Relaxed point defects in Li8TaNb7O24 (R3)

Each is one defect in a periodic cell, named by the atoms that it adds and removes. Nearby atoms may have rearranged, and its site needn't be the most stable one. Unless it was free, the lattice is the bulk crystal's, which may come from another functional.

Ru in place of one Nb atom (Li16Nb13O48RuTa2, charge -3), loosely relaxed in r2SCAN:
80
Lattice="-5.1372 -8.8978 0 -10.2743 0 0 0 -5.9319 -9.2493" pbc="T T T"
O -9.343 -7.669 -8.667
O -7.104 -5.873 -8.681
O -14.457 -13.209 -8.592
O -9.287 -13.233 -8.575
O -11.932 -12.033 -8.569
O -6.822 -12.025 -8.585
O -9.611 -10.373 -8.58
O -4.424 -10.337 -8.568
O -11.868 -8.773 -8.573
O -6.645 -8.761 -8.645
O -4.214 -7.564 -8.573
O -1.851 -5.869 -8.581
Nb -5.148 -11.858 -7.688
Nb -2.562 -7.392 -7.681
Ta -10.263 -11.886 -7.63
Ru -7.696 -7.417 -7.514
Li -7.71 -13.336 -6.967
Li -10.188 -8.856 -7.016
Li -5.229 -8.846 -7.04
Li -7.683 -4.541 -7.013
O -13.808 -11.773 -6.264
O -8.721 -11.748 -6.28
O -5.997 -10.563 -6.258
O -11.181 -10.543 -6.29
O -8.303 -8.912 -6.299
O -3.288 -8.856 -6.274
O -6.105 -7.154 -6.331
O -8.71 -6.13 -6.325
O -3.405 -6.105 -6.25
O -5.813 -4.363 -6.271
O -0.708 -4.362 -6.264
O -11.274 -7.329 -6.247
Nb -12.865 -10.376 -5.392
Nb -10.293 -5.919 -5.369
Nb -7.679 -10.382 -5.337
Nb -5.103 -5.946 -5.33
Li -7.686 -7.428 -4.756
Li -5.17 -11.872 -4.654
Li -2.56 -7.382 -4.663
Li -5.105 -3 -4.659
O -14.419 -10.253 -3.957
O -9.292 -10.264 -3.965
O -11.946 -9.072 -3.966
O -6.793 -9.067 -3.959
O -9.551 -7.381 -3.968
O -4.482 -7.387 -3.981
O -6.738 -5.815 -3.973
O -9.369 -4.638 -3.975
O -7.011 -2.905 -3.963
O -11.849 -5.816 -3.924
O -4.24 -4.616 -3.935
O -1.895 -2.924 -3.938
Nb -10.276 -8.887 -3.072
Nb -7.696 -4.434 -3.061
Ta -5.128 -8.918 -3.006
Nb -2.569 -4.465 -2.937
Li -10.314 -5.886 -2.381
Li -5.085 -5.932 -2.367
Li -2.578 -1.555 -2.363
Li -12.846 -10.373 -2.326
O -13.865 -8.736 -1.697
O -11.116 -7.589 -1.668
O -6.053 -7.584 -1.675
O -8.411 -5.904 -1.661
O -6.133 -4.378 -1.668
O -8.595 -3.18 -1.678
O -5.8 -1.423 -1.674
O -0.692 -1.399 -1.675
O -8.667 -8.797 -1.647
O -3.254 -5.883 -1.627
O -11.25 -4.314 -1.64
O -3.466 -3.148 -1.607
Nb -7.727 -7.413 -0.759
Nb -12.754 -7.482 -0.657
Nb -5.247 -2.98 -0.683
Nb -10.224 -2.894 -0.651
Li -2.56 -4.456 -0.105
Li -7.734 -4.392 -0.017
Li -10.201 -0.022 -0.021
Li -5.179 -0.048 -0.037

Ru in place of one Nb atom (Li16Nb13O48RuTa2, charge -1, atomic moments summing to 1.9 μB), loosely relaxed in r2SCAN:
80
Lattice="-5.1372 -8.8978 0 -10.2743 0 0 0 -5.9319 -9.2493" pbc="T T T"
O -7.093 -5.902 -8.66
O -14.442 -13.213 -8.591
O -9.282 -13.222 -8.571
O -11.932 -12.066 -8.56
O -6.814 -12.041 -8.576
O -9.609 -10.36 -8.584
O -4.46 -10.313 -8.566
O -11.866 -8.77 -8.579
O -6.728 -8.732 -8.574
O -9.378 -7.625 -8.614
O -4.239 -7.581 -8.573
O -1.869 -5.874 -8.577
Nb -5.134 -11.86 -7.698
Nb -2.566 -7.407 -7.696
Ta -10.264 -11.873 -7.644
Ru -7.699 -7.45 -7.571
Li -12.814 -13.395 -7.014
Li -7.706 -13.337 -6.994
Li -10.238 -8.887 -7.024
Li -5.175 -8.877 -7.016
O -13.826 -11.758 -6.262
O -8.713 -11.74 -6.274
O -11.18 -10.56 -6.288
O -6.026 -10.569 -6.261
O -8.36 -8.869 -6.285
O -3.264 -8.847 -6.268
O -11.264 -7.308 -6.257
O -6.108 -7.216 -6.336
O -8.628 -6.153 -6.339
O -3.432 -6.108 -6.252
O -5.801 -4.373 -6.258
O -0.683 -4.395 -6.262
Nb -12.859 -10.378 -5.383
Nb -7.685 -10.38 -5.356
Nb -10.278 -5.938 -5.387
Nb -5.111 -5.942 -5.362
Li -5.144 -11.867 -4.659
Li -7.679 -7.439 -4.696
Li -2.575 -7.41 -4.665
Li -5.114 -2.989 -4.662
O -9.288 -10.259 -3.962
O -14.418 -10.246 -3.957
O -11.938 -9.075 -3.959
O -6.8 -9.082 -3.959
O -9.559 -7.369 -3.974
O -4.487 -7.376 -3.981
O -11.828 -5.816 -3.951
O -6.726 -5.815 -3.972
O -9.363 -4.64 -3.971
O -7.012 -2.91 -3.954
O -4.234 -4.636 -3.93
O -1.901 -2.923 -3.947
Nb -10.265 -8.884 -3.075
Nb -7.69 -4.449 -3.071
Ta -5.134 -8.907 -3.024
Nb -2.549 -4.476 -3
Li -12.85 -10.365 -2.36
Li -7.703 -10.412 -2.363
Li -10.288 -5.886 -2.351
Li -5.092 -5.934 -2.347
O -13.859 -8.738 -1.699
O -11.136 -7.59 -1.658
O -6.052 -7.595 -1.672
O -8.591 -3.159 -1.657
O -5.824 -1.42 -1.653
O -0.678 -1.407 -1.667
O -8.687 -8.791 -1.64
O -8.397 -5.885 -1.649
O -3.229 -5.885 -1.624
O -11.27 -4.29 -1.627
O -6.137 -4.341 -1.628
O -3.499 -3.14 -1.63
Nb -7.724 -7.413 -0.753
Nb -12.781 -7.476 -0.694
Nb -10.214 -2.91 -0.691
Nb -5.181 -2.949 -0.733
Li -2.551 -4.47 -0.081
Li -15.365 -8.91 -0.024
Li -7.728 -4.427 -0.017
Li -5.162 -0.017 -0.016

Ru in place of one Nb atom (Li16Nb13O48RuTa2, charge +1, atomic moments summing to 1.9 μB), loosely relaxed in r2SCAN:
80
Lattice="-5.1372 -8.8978 0 -10.2743 0 0 0 -5.9319 -9.2493" pbc="T T T"
O -14.418 -13.241 -8.6
O -9.271 -13.204 -8.561
O -11.928 -12.076 -8.577
O -6.805 -12.049 -8.566
O -9.623 -10.324 -8.575
O -11.86 -8.766 -8.582
O -4.251 -7.596 -8.56
O -7.011 -5.894 -8.617
O -1.876 -5.871 -8.577
O -4.461 -10.325 -8.537
O -6.717 -8.796 -8.523
O -9.378 -7.608 -8.543
Ta -10.266 -11.856 -7.654
Nb -5.119 -11.907 -7.708
Nb -7.688 -7.375 -7.701
Nb -2.565 -7.403 -7.697
Li -12.82 -13.33 -6.971
Li -7.696 -13.323 -6.981
Li -10.309 -8.922 -7.016
Li -5.136 -8.863 -6.993
O -8.667 -11.661 -6.285
O -11.193 -10.587 -6.283
O -3.251 -8.831 -6.253
O -11.266 -7.291 -6.256
O -8.6 -6.134 -6.27
O -3.459 -6.107 -6.258
O -5.775 -4.379 -6.268
O -13.886 -11.726 -6.247
O -6.168 -10.54 -6.247
O -8.39 -8.957 -6.229
O -6.157 -7.292 -6.248
O -0.675 -4.373 -6.246
Nb -12.867 -10.364 -5.367
Nb -5.124 -5.952 -5.368
Nb -10.279 -5.932 -5.375
Ru -7.703 -10.352 -5.308
Li -10.28 -11.863 -4.681
Li -7.671 -7.417 -4.658
Li -2.574 -7.417 -4.682
Li -10.263 -2.981 -4.639
O -14.426 -10.243 -3.955
O -9.228 -10.246 -4.018
O -11.923 -9.094 -3.952
O -6.782 -9.109 -4.002
O -9.578 -7.38 -3.973
O -7.026 -2.907 -3.95
O -1.946 -2.888 -4.032
O -4.471 -7.36 -3.949
O -11.851 -5.795 -3.95
O -6.713 -5.799 -3.95
O -9.38 -4.643 -3.936
O -4.252 -4.624 -3.947
Nb -10.258 -8.896 -3.063
Nb -7.697 -4.443 -3.06
Nb -2.582 -4.439 -3.074
Ta -5.134 -8.894 -3.038
Li -12.834 -10.38 -2.372
Li -10.267 -5.897 -2.379
Li -5.155 -5.939 -2.377
Li -7.685 -10.369 -2.344
O -13.836 -8.751 -1.665
O -11.161 -7.585 -1.684
O -6.059 -7.617 -1.678
O -11.278 -4.297 -1.665
O -3.471 -3.137 -1.651
O -8.702 -8.784 -1.635
O -8.393 -5.871 -1.629
O -3.256 -5.863 -1.646
O -6.13 -4.332 -1.618
O -8.594 -3.138 -1.63
O -5.804 -1.437 -1.645
O -0.658 -1.413 -1.65
Nb -12.819 -7.384 -0.782
Nb -7.726 -7.402 -0.744
Nb -10.261 -2.976 -0.747
Nb -5.139 -2.974 -0.74
Li -5.14 -8.92 -0.052
Li -10.24 -8.897 -0.041
Li -12.827 -4.451 -0.026
Li -7.72 -4.454 -0.016

Ru in place of one Nb atom (Li16Nb13O48RuTa2, charge +3), loosely relaxed in r2SCAN:
80
Lattice="-5.1372 -8.8978 0 -10.2743 0 0 0 -5.9319 -9.2493" pbc="T T T"
Li -10.274 -5.933 -9.23
O -9.267 -13.205 -8.553
O -9.616 -10.32 -8.553
O -4.417 -10.301 -8.633
O -6.719 -8.818 -8.635
O -4.283 -7.574 -8.627
O -14.415 -13.237 -8.494
O -11.937 -12.071 -8.549
O -6.784 -12.061 -8.53
O -11.862 -8.756 -8.538
O -9.395 -7.594 -8.492
O -7.033 -5.891 -8.54
O -1.874 -5.87 -8.49
Ta -10.271 -11.862 -7.653
Nb -5.096 -11.774 -7.722
Nb -7.65 -7.483 -7.723
Nb -2.654 -7.423 -7.723
Li -7.782 -13.357 -7.022
Li -12.809 -13.268 -7.014
Li -10.221 -8.959 -7.013
Li -5.136 -8.892 -6.914
O -8.715 -11.716 -6.259
O -11.189 -10.588 -6.267
O -6.029 -10.599 -6.277
O -3.217 -8.815 -6.267
O -6.17 -7.277 -6.269
O -5.785 -4.391 -6.26
O -13.898 -11.75 -6.211
O -8.362 -8.791 -6.219
O -11.124 -7.184 -6.169
O -3.432 -6.158 -6.223
O -8.768 -6.06 -6.213
O -0.648 -4.563 -6.194
Nb -12.855 -10.375 -5.363
Nb -7.697 -10.371 -5.364
Nb -5.134 -5.942 -5.36
Ru -10.265 -5.918 -5.271
Li -10.268 -11.864 -4.7
Li -15.365 -11.782 -4.613
Li -7.652 -7.498 -4.62
Li -2.655 -7.419 -4.622
O -11.917 -9.04 -3.999
O -9.64 -7.311 -4.018
O -11.79 -5.787 -4.034
O -6.782 -5.805 -4.015
O -9.389 -4.724 -4.032
O -1.861 -2.96 -4
O -14.382 -10.21 -3.921
O -9.273 -10.234 -3.946
O -6.787 -9.139 -3.918
O -4.516 -7.349 -3.919
O -4.23 -4.657 -3.938
O -7.049 -2.915 -3.945
Nb -10.286 -8.908 -3.05
Ta -5.135 -8.896 -2.996
Nb -7.655 -4.447 -3.025
Nb -2.572 -4.43 -3.047
Li -12.913 -10.382 -2.368
Li -7.677 -10.319 -2.37
Li -5.083 -5.991 -2.357
Li -10.266 -5.931 -2.253
O -6.102 -4.354 -1.692
O -8.631 -3.169 -1.657
O -3.466 -3.107 -1.704
O -5.855 -1.441 -1.693
O -13.853 -8.766 -1.612
O -8.711 -8.751 -1.633
O -11.18 -7.6 -1.65
O -6.037 -7.611 -1.622
O -8.379 -5.871 -1.626
O -3.218 -5.876 -1.632
O -11.273 -4.318 -1.64
O -0.667 -1.418 -1.613
Nb -5.132 -2.953 -0.828
Nb -12.836 -7.416 -0.722
Nb -7.711 -7.407 -0.727
Nb -10.282 -2.969 -0.723
Li -10.276 -8.828 -0.017
Li -12.779 -4.485 -0.021
Li -7.758 -4.497 -0.005

Ru in place of one Nb atom (Li16Nb13O48RuTa2, charge -2, atomic moments summing to 1 μB), loosely relaxed in r2SCAN:
80
Lattice="-5.1372 -8.8978 0 -10.2743 0 0 0 -5.9319 -9.2493" pbc="T T T"
O -9.365 -7.659 -8.667
O -7.101 -5.894 -8.658
O -14.45 -13.22 -8.59
O -9.284 -13.226 -8.573
O -11.934 -12.053 -8.565
O -6.815 -12.033 -8.583
O -9.613 -10.368 -8.586
O -4.435 -10.335 -8.568
O -11.87 -8.772 -8.58
O -6.674 -8.772 -8.609
O -4.222 -7.569 -8.576
O -1.858 -5.871 -8.581
Nb -5.137 -11.861 -7.697
Nb -2.564 -7.398 -7.687
Ta -10.263 -11.877 -7.638
Ru -7.683 -7.432 -7.541
Li -7.708 -13.335 -6.973
Li -10.208 -8.865 -7.02
Li -5.2 -8.861 -7.036
Li -7.674 -4.522 -6.995
O -13.817 -11.764 -6.264
O -8.713 -11.735 -6.281
O -11.181 -10.551 -6.292
O -6.014 -10.568 -6.261
O -8.328 -8.869 -6.287
O -3.277 -8.853 -6.273
O -6.083 -7.191 -6.325
O -8.677 -6.136 -6.341
O -3.409 -6.103 -6.251
O -5.801 -4.367 -6.263
O -0.698 -4.38 -6.26
O -11.27 -7.324 -6.246
Nb -12.862 -10.375 -5.387
Nb -10.289 -5.927 -5.379
Nb -7.675 -10.379 -5.347
Nb -5.1 -5.947 -5.346
Li -7.678 -7.423 -4.725
Li -2.561 -7.39 -4.665
Li -5.108 -2.999 -4.657
Li -5.16 -11.87 -4.649
O -9.292 -10.259 -3.968
O -14.42 -10.248 -3.959
O -11.94 -9.073 -3.962
O -6.796 -9.069 -3.963
O -9.559 -7.375 -3.974
O -4.478 -7.378 -3.975
O -6.728 -5.813 -3.976
O -9.363 -4.643 -3.979
O -7.012 -2.907 -3.962
O -11.839 -5.81 -3.937
O -4.232 -4.623 -3.931
O -1.903 -2.912 -3.946
Nb -10.269 -8.886 -3.074
Nb -7.693 -4.44 -3.066
Ta -5.13 -8.91 -3.017
Nb -2.557 -4.462 -2.961
Li -10.306 -5.88 -2.365
Li -5.092 -5.933 -2.355
Li -2.582 -1.541 -2.351
Li -12.854 -10.373 -2.34
O -13.862 -8.738 -1.696
O -11.134 -7.591 -1.66
O -6.054 -7.59 -1.675
O -8.405 -5.9 -1.66
O -6.133 -4.365 -1.657
O -8.598 -3.178 -1.68
O -5.819 -1.418 -1.656
O -0.691 -1.402 -1.68
O -8.682 -8.793 -1.643
O -3.245 -5.897 -1.623
O -11.267 -4.309 -1.636
O -3.494 -3.153 -1.613
Nb -7.726 -7.412 -0.755
Nb -12.77 -7.475 -0.678
Nb -5.235 -2.963 -0.701
Nb -10.219 -2.892 -0.671
Li -2.559 -4.459 -0.091
Li -7.738 -4.406 -0.016
Li -10.213 -0.021 -0.023
Li -5.167 -0.035 -0.02

Ru in place of one Nb atom (Li16Nb13O48RuTa2, atomic moments summing to 2.8 μB), loosely relaxed in r2SCAN:
80
Lattice="-5.1372 -8.8978 0 -10.2743 0 0 0 -5.9319 -9.2493" pbc="T T T"
O -14.426 -13.224 -8.582
O -9.278 -13.214 -8.57
O -11.929 -12.092 -8.558
O -6.809 -12.044 -8.574
O -9.609 -10.342 -8.576
O -4.466 -10.316 -8.569
O -11.838 -8.762 -8.58
O -6.743 -8.729 -8.577
O -9.322 -7.606 -8.574
O -4.236 -7.595 -8.57
O -7.059 -5.94 -8.594
O -1.873 -5.872 -8.573
Ta -10.263 -11.866 -7.653
Nb -5.134 -11.865 -7.696
Nb -2.561 -7.408 -7.693
Ru -7.702 -7.416 -7.619
Li -12.825 -13.366 -7.003
Li -7.705 -13.339 -7.002
Li -10.253 -8.892 -7.008
Li -5.151 -8.884 -7.019
O -13.834 -11.751 -6.257
O -8.709 -11.73 -6.269
O -11.181 -10.571 -6.288
O -6.03 -10.558 -6.269
O -8.35 -8.837 -6.316
O -3.253 -8.842 -6.265
O -11.263 -7.298 -6.258
O -6.144 -7.258 -6.332
O -8.623 -6.134 -6.338
O -3.456 -6.112 -6.261
O -5.796 -4.389 -6.264
O -0.683 -4.39 -6.258
Nb -12.859 -10.377 -5.378
Nb -7.686 -10.366 -5.375
Nb -10.273 -5.932 -5.385
Nb -5.129 -5.947 -5.375
Li -10.26 -11.871 -4.663
Li -5.126 -11.863 -4.667
Li -7.692 -7.434 -4.672
Li -2.579 -7.421 -4.672
O -14.419 -10.243 -3.95
O -9.281 -10.248 -3.973
O -11.941 -9.078 -3.954
O -6.799 -9.094 -3.954
O -9.573 -7.362 -3.966
O -4.486 -7.377 -3.971
O -11.85 -5.811 -3.953
O -6.725 -5.815 -3.974
O -9.368 -4.642 -3.963
O -7.014 -2.911 -3.951
O -1.89 -2.919 -3.96
O -4.244 -4.643 -3.942
Nb -10.268 -8.89 -3.072
Nb -2.563 -4.452 -3.054
Nb -7.691 -4.449 -3.07
Ta -5.136 -8.903 -3.03
Li -12.841 -10.373 -2.363
Li -7.7 -10.393 -2.36
Li -10.275 -5.915 -2.355
Li -5.117 -5.936 -2.348
O -13.852 -8.762 -1.66
O -6.044 -7.604 -1.667
O -8.693 -8.785 -1.637
O -11.161 -7.599 -1.64
O -8.392 -5.88 -1.643
O -3.236 -5.887 -1.623
O -11.263 -4.313 -1.631
O -6.137 -4.335 -1.626
O -8.596 -3.152 -1.65
O -3.486 -3.145 -1.646
O -5.818 -1.422 -1.646
O -0.662 -1.419 -1.642
Nb -7.722 -7.412 -0.753
Nb -12.824 -7.43 -0.734
Nb -10.243 -2.966 -0.735
Nb -5.159 -2.952 -0.743
Li -12.822 -4.469 -0.058
Li -7.724 -4.439 -0.028
Li -10.241 -0.008 -0.014
Li -5.138 -0.016 -0.023

Ru in place of one Nb atom (Li16Nb13O48RuTa2, charge +2, atomic moments summing to 0.9 μB), loosely relaxed in r2SCAN:
80
Lattice="-5.1372 -8.8978 0 -10.2743 0 0 0 -5.9319 -9.2493" pbc="T T T"
Li -12.819 -10.409 -9.244
O -14.379 -13.221 -8.561
O -9.269 -13.21 -8.57
O -11.928 -12.119 -8.572
O -6.796 -12.054 -8.576
O -9.633 -10.314 -8.561
O -4.479 -10.295 -8.582
O -11.831 -8.763 -8.591
O -7.067 -6.012 -8.579
O -1.885 -5.878 -8.572
O -6.845 -8.647 -8.513
O -4.267 -7.633 -8.546
O -9.275 -7.522 -8.532
Ta -10.259 -11.875 -7.652
Nb -5.135 -11.862 -7.695
Nb -2.562 -7.406 -7.689
Ru -7.717 -7.398 -7.621
Li -12.852 -13.293 -6.968
Li -7.703 -13.342 -7.021
Li -10.295 -8.958 -6.986
Li -5.081 -8.885 -6.94
O -8.582 -6.199 -6.352
O -8.713 -11.72 -6.278
O -11.184 -10.601 -6.277
O -6.05 -10.537 -6.31
O -8.363 -8.818 -6.336
O -11.22 -7.296 -6.311
O -6.177 -7.258 -6.337
O -3.469 -6.13 -6.266
O -5.814 -4.403 -6.288
O -0.646 -4.411 -6.269
O -13.856 -11.729 -6.247
O -3.217 -8.827 -6.244
Nb -12.852 -10.378 -5.354
Nb -7.695 -10.354 -5.383
Nb -10.293 -5.946 -5.361
Nb -5.137 -5.938 -5.376
Li -15.361 -11.86 -4.681
Li -10.282 -11.837 -4.683
Li -2.614 -7.461 -4.676
Li -7.676 -7.44 -4.596
O -9.278 -10.247 -3.966
O -9.578 -7.371 -3.96
O -4.505 -7.375 -3.974
O -11.859 -5.843 -4.004
O -6.715 -5.798 -3.958
O -9.356 -4.652 -3.963
O -4.245 -4.619 -3.981
O -1.864 -2.94 -4.019
O -14.412 -10.248 -3.938
O -11.942 -9.082 -3.934
O -6.797 -9.12 -3.943
O -7.012 -2.901 -3.927
Nb -10.276 -8.902 -3.057
Nb -2.562 -4.45 -3.139
Nb -7.69 -4.436 -3.054
Ta -5.126 -8.907 -3.028
Li -7.675 -10.333 -2.384
Li -10.235 -5.956 -2.358
Li -5.169 -5.947 -2.366
Li -12.847 -10.374 -2.327
O -6.041 -7.618 -1.656
O -3.262 -5.851 -1.668
O -11.261 -4.349 -1.686
O -3.434 -3.118 -1.705
O -13.852 -8.755 -1.636
O -8.706 -8.791 -1.621
O -11.174 -7.602 -1.628
O -8.38 -5.87 -1.629
O -6.129 -4.31 -1.593
O -8.587 -3.144 -1.576
O -5.832 -1.42 -1.57
O -0.647 -1.432 -1.624
Nb -12.857 -7.352 -0.783
Nb -7.72 -7.418 -0.754
Nb -10.31 -3.029 -0.767
Nb -5.044 -2.97 -0.788
Li -10.216 -8.904 -0.057
Li -5.134 -8.854 -0.064
Li -7.765 -4.502 -0.082
